Relaxed surfaces of Ti4Ni5Sb5 (I-4)

Miller indices refer to the conventional cell with roughly a = 9.3 Å, c = 5.9 Å. A slab's termination, or an adsorbate's site, needn't be the most stable one. Unless it was free, the lattice is the bulk crystal's, which may come from another functional.

A (110) slab with H added as an adsorbate (1 H, 20 Ni, 20 Sb and 16 Ti atoms), relaxed in r2SCAN with the first 29 atoms held:
57
Lattice="7.1733 0 0 2.3423 10.7368 0 0 0 27.7832" pbc="T T F"
Sb 5.801 2.766 6.192
Ni 7.25 4.713 6.928
Ni 4.972 10.164 6.944
Sb 7.355 9.571 7.242
Sb 2.543 4.296 7.271
Ti 3.683 1.607 7.481
Ti 8.417 6.951 7.548
Ni 5.912 1.089 8.193
Ni 3.47 6.518 8.213
Sb 1.15 0.557 8.558
Sb 5.885 5.955 8.562
Ti 7.168 3.248 8.676
Ti 4.761 8.629 8.715
Ni 2.39 2.687 9.393
Ni 7.156 8.041 9.403
Ti 3.554 4.846 10.039
Ti 8.312 10.214 10.039
Sb 4.788 2.185 10.155
Sb 2.373 7.553 10.155
Ni 5.938 4.391 10.587
Ni 3.523 9.759 10.587
Ti 2.381 1.053 11.33
Ti 7.138 6.421 11.33
Sb 1.072 3.679 11.363
Sb 5.829 9.048 11.363
Ni 4.735 0.411 11.966
Ni 2.319 5.78 11.966
Sb 0 0 12.642
Sb 4.758 5.368 12.642
Ni 1.31 2.099 13.317
Ni 6.068 7.463 13.307
Sb 3.705 1.643 13.926
Sb 8.456 7.004 13.925
Ti 2.389 4.282 13.974
Ti 7.151 9.649 13.964
Ni 4.678 3.854 14.72
Ni 2.267 9.207 14.699
Sb 7.094 3.224 15.105
Sb 4.673 8.587 15.064
Ti 1.205 0.553 15.258
Ti 5.942 5.936 15.273
Ni 8.312 5.362 15.879
Ni 5.915 10.707 15.884
Ti 4.729 2.163 16.629
Ti 2.313 7.526 16.596
Sb 3.53 4.881 16.739
Sb 8.325 10.269 16.714
Ni 7.186 1.674 17.077
Ni 4.714 7.073 17.068
Ti 5.829 9.049 17.73
Ti 1.098 3.669 17.794
Sb 2.297 0.904 18.024
Sb 7.015 6.255 18.022
H 3.787 7.966 18.035
Ni 8.048 8.45 18.286
Ni 3.584 3.04 18.398
Sb 6.016 2.835 19.106

A (110) slab with H added as an adsorbate (1 H, 20 Ni, 20 Sb and 16 Ti atoms), relaxed in r2SCAN with the first 29 atoms held:
57
Lattice="7.1733 0 0 2.3423 10.7368 0 0 0 27.7832" pbc="T T F"
Sb 6.029 2.836 6.18
Ni 3.6 3.042 6.893
Ni 8.166 8.423 6.978
Sb 2.311 0.893 7.259
Sb 7.018 6.263 7.259
Ti 1.123 3.676 7.484
Ti 5.887 9.037 7.532
Ni 7.194 1.673 8.196
Ni 4.751 7.08 8.218
Sb 3.557 4.9 8.546
Sb 8.342 10.26 8.578
Ti 4.738 2.167 8.665
Ti 2.316 7.52 8.723
Ni 8.33 5.361 9.405
Ni 5.929 10.717 9.394
Ti 1.189 0.554 10.039
Ti 5.947 5.922 10.039
Sb 7.12 3.234 10.155
Sb 4.705 8.603 10.155
Ni 4.706 3.837 10.587
Ni 2.291 9.205 10.587
Ti 2.391 4.285 11.33
Ti 7.149 9.653 11.33
Sb 3.709 1.638 11.363
Sb 8.467 7.007 11.363
Ni 1.31 2.098 11.966
Ni 6.067 7.466 11.966
Sb 0 0 12.642
Sb 4.758 5.368 12.642
Ni 4.736 0.416 13.321
Ni 2.319 5.773 13.305
Sb 1.074 3.685 13.923
Sb 5.84 9.055 13.927
Ti 2.385 1.057 13.975
Ti 7.139 6.413 13.961
Ni 5.941 4.414 14.71
Ni 3.54 9.786 14.706
Sb 4.815 2.192 15.119
Sb 2.405 7.571 15.052
Ti 3.541 4.85 15.265
Ti 8.309 10.209 15.268
Ni 2.404 2.701 15.89
Ni 7.174 8.043 15.881
Ti 7.175 3.255 16.612
Ti 4.76 8.634 16.602
Sb 1.166 0.58 16.734
Sb 5.906 5.962 16.716
Ni 5.929 1.095 17.092
Ni 3.488 6.538 17.063
Ti 8.437 6.97 17.705
Ti 3.713 1.651 17.814
Sb 2.551 4.296 18.01
H 3.454 7.814 18.038
Sb 7.362 9.581 18.049
Ni 7.283 4.767 18.347
Ni 5.005 10.212 18.324
Sb 5.843 2.8 19.092

A (110) slab with N added as an adsorbate (1 N, 20 Ni, 20 Sb and 16 Ti atoms), relaxed in r2SCAN with the first 29 atoms held:
57
Lattice="7.1733 0 0 2.3423 10.7368 0 0 0 27.7832" pbc="T T F"
Sb 5.801 2.766 6.192
Ni 7.25 4.713 6.928
Ni 4.972 10.164 6.944
Sb 7.355 9.571 7.242
Sb 2.543 4.296 7.271
Ti 3.683 1.607 7.481
Ti 8.417 6.951 7.548
Ni 5.912 1.089 8.193
Ni 3.47 6.518 8.213
Sb 1.15 0.557 8.558
Sb 5.885 5.955 8.562
Ti 7.168 3.248 8.676
Ti 4.761 8.629 8.715
Ni 2.39 2.687 9.393
Ni 7.156 8.041 9.403
Ti 3.554 4.846 10.039
Ti 8.312 10.214 10.039
Sb 4.788 2.185 10.155
Sb 2.373 7.553 10.155
Ni 5.938 4.391 10.587
Ni 3.523 9.759 10.587
Ti 2.381 1.053 11.33
Ti 7.138 6.421 11.33
Sb 1.072 3.679 11.363
Sb 5.829 9.048 11.363
Ni 4.735 0.411 11.966
Ni 2.319 5.78 11.966
Sb 0 0 12.642
Sb 4.758 5.368 12.642
Ni 1.305 2.091 13.313
Ni 6.086 7.463 13.29
Sb 3.687 1.629 13.923
Ti 2.385 4.279 13.963
Sb 8.474 7.016 13.97
Ti 7.152 9.656 13.969
Ni 4.683 3.824 14.688
Ni 2.261 9.238 14.729
Sb 4.683 8.581 15.031
Sb 7.093 3.205 15.098
Ti 5.989 5.891 15.235
Ti 1.173 0.546 15.286
Ni 8.332 5.324 15.884
Ni 5.855 10.729 15.888
Ti 4.713 2.162 16.608
Sb 3.541 4.884 16.677
Sb 8.229 10.264 16.739
Ti 2.454 7.725 16.844
Ni 4.842 6.94 16.973
Ni 7.133 1.696 17.097
Ti 1.14 3.681 17.773
Ti 5.46 9.057 17.831
Sb 2.263 0.98 18.029
Sb 7.059 6.265 17.99
N 3.779 8.263 18.034
Ni 3.598 3.077 18.388
Ni 7.99 8.486 18.42
Sb 6.008 2.929 19.09

A (110) slab (20 Ni, 20 Sb and 16 Ti atoms), relaxed in r2SCAN with the first 29 atoms held:
56
Lattice="7.1733 0 0 2.3423 10.7368 0 0 0 27.7832" pbc="T T F"
Sb 6.029 2.836 6.18
Ni 3.6 3.042 6.893
Ni 8.166 8.423 6.978
Sb 2.311 0.893 7.259
Sb 7.018 6.263 7.259
Ti 1.123 3.676 7.484
Ti 5.887 9.037 7.532
Ni 7.194 1.673 8.196
Ni 4.751 7.08 8.218
Sb 3.557 4.9 8.546
Sb 8.342 10.26 8.578
Ti 4.738 2.167 8.665
Ti 2.316 7.52 8.723
Ni 8.33 5.361 9.405
Ni 5.929 10.717 9.394
Ti 1.189 0.554 10.039
Ti 5.947 5.922 10.039
Sb 7.12 3.234 10.155
Sb 4.705 8.603 10.155
Ni 4.706 3.837 10.587
Ni 2.291 9.205 10.587
Ti 2.391 4.285 11.33
Ti 7.149 9.653 11.33
Sb 3.709 1.638 11.363
Sb 8.467 7.007 11.363
Ni 1.31 2.098 11.966
Ni 6.067 7.466 11.966
Sb 0 0 12.642
Sb 4.758 5.368 12.642
Ni 4.735 0.414 13.321
Ni 2.317 5.775 13.311
Sb 1.076 3.684 13.926
Sb 5.838 9.054 13.919
Ti 2.383 1.055 13.973
Ti 7.141 6.411 13.971
Ni 5.944 4.409 14.711
Ni 3.535 9.788 14.697
Sb 4.811 2.191 15.116
Sb 2.411 7.575 15.083
Ti 3.546 4.832 15.252
Ti 8.303 10.21 15.266
Ni 2.399 2.687 15.896
Ni 7.175 8.041 15.876
Ti 7.177 3.254 16.615
Ti 4.772 8.635 16.565
Sb 1.152 0.562 16.738
Sb 5.889 5.964 16.73
Ni 5.915 1.099 17.095
Ni 3.474 6.528 17.052
Ti 8.431 6.963 17.713
Ti 3.689 1.613 17.803
Sb 2.553 4.308 18.014
Sb 7.364 9.572 18.05
Ni 4.986 10.179 18.341
Ni 7.26 4.723 18.359
Sb 5.806 2.78 19.095
